Relaxed structures: MgBi2Te4

Sheets with different numbers of (0001) layers were taken from layered MgBi2Te4, stacked as in the bulk. Indices refer to the conventional cell of the ordered crystal (R-3m). Each sheet stands free in vacuum, and its atoms and in-plane lattice relaxed.

MgBi2Te4 (R-3m), relaxed in HSE06+D3 (VASP):
{"group": "R-3m", "cell": {"a": 4.333, "c": 41.497}, "sites": [["Bi", "6c", 0, 0, 0.4223], ["Mg", "3a", 0, 0, 0], ["Te", "6c", 0, 0, 0.13], ["Te", "6c", 0, 0, 0.2948]]}

A sheet of MgBi2Te4 (R-3m), 1 layer, relaxed in HSE06+D3 (VASP):
7
Lattice="4.3245 0 0 -2.1622 3.7451 0 0 0 24.0279" pbc="T T F"
Te 0 0 6.605
Bi 2.162 1.248 8.308
Te 0 2.497 10.411
Mg 0 0 12.014
Te 2.162 1.248 13.616
Bi 0 2.497 15.719
Te 0 0 17.423

A sheet of MgBi2Te4 (R-3m), 1 layer, relaxed in rVV10 (our DFT code):
7
Lattice="4.4057 0 0 -2.2029 3.8155 0 0 0 24.0279" pbc="T T F"
Te 0 0 6.478
Bi 2.203 1.272 8.224
Te 0 2.544 10.39
Mg 0 0 12.014
Te 2.203 1.272 13.638
Bi 0 2.544 15.804
Te 0 0 17.549

A sheet of MgBi2Te4 (R-3m), 1 layer, relaxed in r2SCAN+D3(BJ) (our DFT code):
7
Lattice="4.334 0 0 -2.167 3.7534 0 0 0 24.0279" pbc="T T F"
Te 0 0 6.57
Bi 2.167 1.251 8.286
Te 0 2.502 10.405
Mg 0 0 12.014
Te 2.167 1.251 13.623
Bi 0 2.502 15.742
Te 0 0 17.458

A sheet of MgBi2Te4 (R-3m), 1 layer, relaxed in r2SCAN+rVV10 (our DFT code):
7
Lattice="4.3352 0 0 -2.1676 3.7544 0 0 0 24.0279" pbc="T T F"
Te 0 0 6.564
Bi 2.168 1.251 8.279
Te 0 2.503 10.398
Mg 0 0 12.014
Te 2.168 1.251 13.63
Bi 0 2.503 15.749
Te 0 0 17.464

A sheet of MgBi2Te4 (R-3m), 2 layers, relaxed in HSE06+D3 (VASP):
14
Lattice="4.3276 0 0 -2.1638 3.7478 0 0 0 37.8667" pbc="T T F"
Te 0 0 6.584
Bi 2.164 1.249 8.286
Te 0 2.499 10.387
Mg 0 0 11.988
Te 2.164 1.249 13.59
Bi 0 2.499 15.686
Te 0 0 17.392
Te 2.164 1.249 20.475
Bi 0 2.499 22.18
Te 0 0 24.277
Mg 2.164 1.249 25.879
Te 0 2.499 27.48
Bi 0 0 29.581
Te 2.164 1.249 31.283

A sheet of MgBi2Te4 (R-3m), 2 layers, relaxed in rVV10 (our DFT code):
14
Lattice="4.4191 0 0 -2.2096 3.8271 0 0 0 37.8667" pbc="T T F"
Te 0 0 6.471
Bi 2.21 1.276 8.21
Te 0 2.551 10.371
Mg 0 0 11.989
Te 2.21 1.276 13.612
Bi 0 2.551 15.766
Te 0 0 17.519
Te 2.21 1.276 20.348
Bi 0 2.551 22.1
Te 0 0 24.255
Mg 2.21 1.276 25.878
Te 0 2.551 27.496
Bi 0 0 29.657
Te 2.21 1.276 31.395

A sheet of MgBi2Te4 (R-3m), 2 layers, relaxed in r2SCAN+D3(BJ) (our DFT code):
14
Lattice="4.3391 0 0 -2.1695 3.7577 0 0 0 37.8667" pbc="T T F"
Te 0 0 6.54
Bi 2.17 1.253 8.254
Te 0 2.505 10.371
Mg 0 0 11.976
Te 2.17 1.253 13.583
Bi 0 2.505 15.694
Te 0 0 17.41
Te 2.17 1.253 20.457
Bi 0 2.505 22.173
Te 0 0 24.284
Mg 2.17 1.253 25.891
Te 0 2.505 27.496
Bi 0 0 29.613
Te 2.17 1.253 31.326

A sheet of MgBi2Te4 (R-3m), 2 layers, relaxed in r2SCAN+rVV10 (our DFT code):
14
Lattice="4.3421 0 0 -2.1711 3.7604 0 0 0 37.8667" pbc="T T F"
Te 0 0 6.533
Bi 2.171 1.253 8.245
Te 0 2.507 10.361
Mg 0 0 11.973
Te 2.171 1.253 13.587
Bi 0 2.507 15.698
Te 0 0 17.417
Te 2.171 1.253 20.45
Bi 0 2.507 22.168
Te 0 0 24.28
Mg 2.171 1.253 25.894
Te 0 2.507 27.506
Bi 0 0 29.622
Te 2.171 1.253 31.333
